Relaxed structures from a DFT study of these cases:
- Al on Os's site in Os (P63/mmc)
- dissolved Al in Os (P63/mmc)
- Al migration by the vacancy mechanism in Os (P63/mmc)

They can include metastable forms and reference structures, such as a clean host or a free molecule. Learned potentials proposed many of the starting structures, and made any amorphous part.

The perfect supercell (Os96), relaxed in r2SCAN:
96
Lattice="10.9524 0 0 -5.4762 9.485 0 0 0 12.9527" pbc="T T T"
Os -0.004 1.581 1.079
Os 2.734 1.581 1.079
Os 5.472 1.581 1.079
Os 8.21 1.581 1.079
Os -1.373 3.952 1.079
Os 1.365 3.952 1.079
Os 4.103 3.952 1.079
Os 6.841 3.952 1.079
Os -2.742 6.323 1.079
Os -0.004 6.323 1.079
Os 2.734 6.323 1.079
Os 5.472 6.323 1.079
Os -4.111 8.694 1.079
Os -1.373 8.694 1.079
Os 1.365 8.694 1.079
Os 4.103 8.694 1.079
Os 1.365 0.79 3.238
Os 4.103 0.79 3.238
Os 6.841 0.79 3.238
Os 9.579 0.79 3.238
Os -0.004 3.161 3.238
Os 2.734 3.161 3.238
Os 5.472 3.161 3.238
Os 8.21 3.161 3.238
Os -1.373 5.533 3.238
Os 1.365 5.533 3.238
Os 4.103 5.533 3.238
Os 6.841 5.533 3.238
Os -2.742 7.904 3.238
Os -0.004 7.904 3.238
Os 2.734 7.904 3.238
Os 5.472 7.904 3.238
Os -0.004 1.581 5.396
Os 2.734 1.581 5.396
Os 5.472 1.581 5.396
Os 8.21 1.581 5.396
Os -1.373 3.952 5.396
Os 1.365 3.952 5.396
Os 4.103 3.952 5.396
Os 6.841 3.952 5.396
Os -2.742 6.323 5.396
Os -0.004 6.323 5.396
Os 2.734 6.323 5.396
Os 5.472 6.323 5.396
Os -4.111 8.694 5.396
Os -1.373 8.694 5.396
Os 1.365 8.694 5.396
Os 4.103 8.694 5.396
Os 1.365 0.79 7.555
Os 4.103 0.79 7.555
Os 6.841 0.79 7.555
Os 9.579 0.79 7.555
Os -0.004 3.161 7.555
Os 2.734 3.161 7.555
Os 5.472 3.161 7.555
Os 8.21 3.161 7.555
Os -1.373 5.533 7.555
Os 1.365 5.533 7.555
Os 4.103 5.533 7.555
Os 6.841 5.533 7.555
Os -2.742 7.904 7.555
Os -0.004 7.904 7.555
Os 2.734 7.904 7.555
Os 5.472 7.904 7.555
Os -0.004 1.581 9.714
Os 2.734 1.581 9.714
Os 5.472 1.581 9.714
Os 8.21 1.581 9.714
Os -1.373 3.952 9.714
Os 1.365 3.952 9.714
Os 4.103 3.952 9.714
Os 6.841 3.952 9.714
Os -2.742 6.323 9.714
Os -0.004 6.323 9.714
Os 2.734 6.323 9.714
Os 5.472 6.323 9.714
Os -4.111 8.694 9.714
Os -1.373 8.694 9.714
Os 1.365 8.694 9.714
Os 4.103 8.694 9.714
Os 1.365 0.79 11.873
Os 4.103 0.79 11.873
Os 6.841 0.79 11.873
Os 9.579 0.79 11.873
Os -0.004 3.161 11.873
Os 2.734 3.161 11.873
Os 5.472 3.161 11.873
Os 8.21 3.161 11.873
Os -1.373 5.533 11.873
Os 1.365 5.533 11.873
Os 4.103 5.533 11.873
Os 6.841 5.533 11.873
Os -2.742 7.904 11.873
Os -0.004 7.904 11.873
Os 2.734 7.904 11.873
Os 5.472 7.904 11.873
